Relaxed structures: Fd-3m Si(110) on P-4m2 InGaP2(112) [zincblende (110)]

2 cells of Si(110) on 1 of InGaP2(112), with [001] along [1-10]; the film is strained by +4.4% and +3.8% in the plane and −1.8% along its normal. The learned potential PET-MAD placed the film on the substrate, for up to three pairs of terminations. DFT then relaxed up to 6 Å on each side of the interface, with the rest of the substrate held and the rest of the film rigid, and the same atoms of each slab alone.

The interface (Ga11H4In11P22Si48), relaxed in r2SCAN+rVV10:
96
Lattice="5.6352 0 0 0 8.0219 0 0 0 57.6" pbc="T T F"
P 4.179 1.657 6.697
P 3.953 5.893 6.853
In 5.257 3.819 7.361
Ga 5.234 7.747 7.426
In 2.818 1.778 8.874
Ga 2.808 5.791 8.95
P 1.402 7.706 8.916
P 1.413 3.874 9.094
P 4.22 5.732 10.897
P 4.183 1.892 11.047
Ga 5.616 3.798 11.018
In 5.619 7.838 11.022
P 1.409 3.742 12.912
Ga 2.818 1.822 12.997
In 2.818 5.833 12.997
P 1.409 7.925 13.082
P 4.226 1.762 14.918
In 0 3.854 15.002
Ga 0 7.865 15.002
P 4.226 5.945 15.087
P 1.409 7.805 16.923
In 2.818 1.875 17.008
Ga 2.818 5.886 17.008
P 1.409 3.966 17.093
P 4.226 5.826 18.928
Ga 0 3.906 19.013
In 0 7.917 19.013
P 4.226 1.987 19.098
P 1.409 3.846 20.933
Ga 2.818 1.927 21.018
In 2.818 5.938 21.018
P 1.409 0.007 21.103
P 4.217 1.856 22.944
In 5.629 3.946 23.016
Ga 5.626 7.962 23.006
P 4.226 6.042 23.124
P 1.389 7.89 24.914
In 2.812 1.956 25.047
Ga 2.803 5.982 25.038
P 1.409 4.062 25.098
P 4.195 5.907 27.01
P 4.327 2.071 27.093
Ga 0.092 4.034 27.08
In 0.098 7.951 27.079
Si 3.039 2.024 28.978
Si 1.63 3.999 28.969
Si 3.03 5.96 28.978
Si 1.759 7.997 29.025
Si 4.522 1.994 30.844
Si 4.535 5.985 30.83
Si 0.258 3.986 30.884
Si 0.266 8.004 30.862
Si 3.072 1.979 32.739
Si 3.076 5.997 32.728
Si 1.704 3.988 32.757
Si 1.69 7.998 32.755
Si 4.515 1.982 34.639
Si 0.251 3.987 34.639
Si 4.515 5.993 34.639
Si 0.251 7.998 34.639
Si 3.068 1.982 36.525
Si 1.697 3.987 36.526
Si 3.068 5.993 36.525
Si 1.697 7.998 36.526
Si 4.515 1.982 38.412
Si 0.251 3.987 38.412
Si 4.515 5.993 38.412
Si 0.251 7.998 38.412
Si 3.068 1.982 40.298
Si 1.697 3.987 40.299
Si 3.068 5.993 40.298
Si 1.697 7.998 40.299
Si 4.515 1.982 42.185
Si 0.251 3.987 42.185
Si 4.515 5.993 42.185
Si 0.251 7.998 42.185
Si 3.068 1.982 44.071
Si 1.697 3.987 44.071
Si 3.068 5.993 44.071
Si 1.697 7.998 44.071
Si 4.515 1.989 45.954
Si 0.25 3.995 45.953
Si 4.515 6 45.954
Si 0.25 8.006 45.953
Si 3.058 1.992 47.833
Si 1.707 3.998 47.832
Si 3.058 6.003 47.833
Si 1.707 8.009 47.832
Si 4.546 1.997 49.662
Si 0.219 4.002 49.662
Si 4.546 6.008 49.662
Si 0.219 8.013 49.662
H 3.767 1.997 50.938
H 0.999 4.003 50.938
H 3.767 6.008 50.938
H 0.999 8.014 50.938

The strained slab of Fd-3m Si(110) alone (H4Si48), relaxed in r2SCAN+rVV10:
52
Lattice="5.6352 0 0 0 8.0219 0 0 0 35.84" pbc="T T F"
Si 1.681 3.98 6.935
Si 1.706 7.992 6.965
Si 2.765 1.984 7.555
Si 2.762 5.978 7.558
Si 0.295 3.98 8.845
Si 0.292 7.989 8.847
Si 4.636 1.973 8.871
Si 4.633 5.984 8.873
Si 3.067 1.972 10.72
Si 1.702 3.978 10.739
Si 3.064 5.984 10.722
Si 1.7 7.99 10.739
Si 4.518 1.971 12.623
Si 0.254 3.977 12.623
Si 4.518 5.982 12.623
Si 0.254 7.988 12.623
Si 3.072 1.972 14.509
Si 1.7 3.977 14.51
Si 3.072 5.983 14.509
Si 1.7 7.988 14.51
Si 4.518 1.971 16.396
Si 0.254 3.977 16.396
Si 4.518 5.982 16.396
Si 0.254 7.988 16.396
Si 3.072 1.972 18.282
Si 1.7 3.977 18.283
Si 3.072 5.983 18.282
Si 1.7 7.988 18.283
Si 4.518 1.971 20.169
Si 0.254 3.977 20.169
Si 4.518 5.982 20.169
Si 0.254 7.988 20.169
Si 3.072 1.972 22.055
Si 1.7 3.977 22.056
Si 3.072 5.983 22.055
Si 1.7 7.988 22.056
Si 4.518 1.979 23.938
Si 0.253 3.985 23.938
Si 4.518 5.99 23.938
Si 0.253 7.996 23.938
Si 3.062 1.982 25.817
Si 1.71 3.988 25.816
Si 3.062 5.993 25.817
Si 1.71 7.999 25.816
Si 4.549 1.987 27.646
Si 0.222 3.992 27.646
Si 4.549 5.998 27.646
Si 0.222 8.003 27.646
H 3.77 1.987 28.922
H 1.002 3.992 28.922
H 3.77 5.998 28.922
H 1.002 8.003 28.922
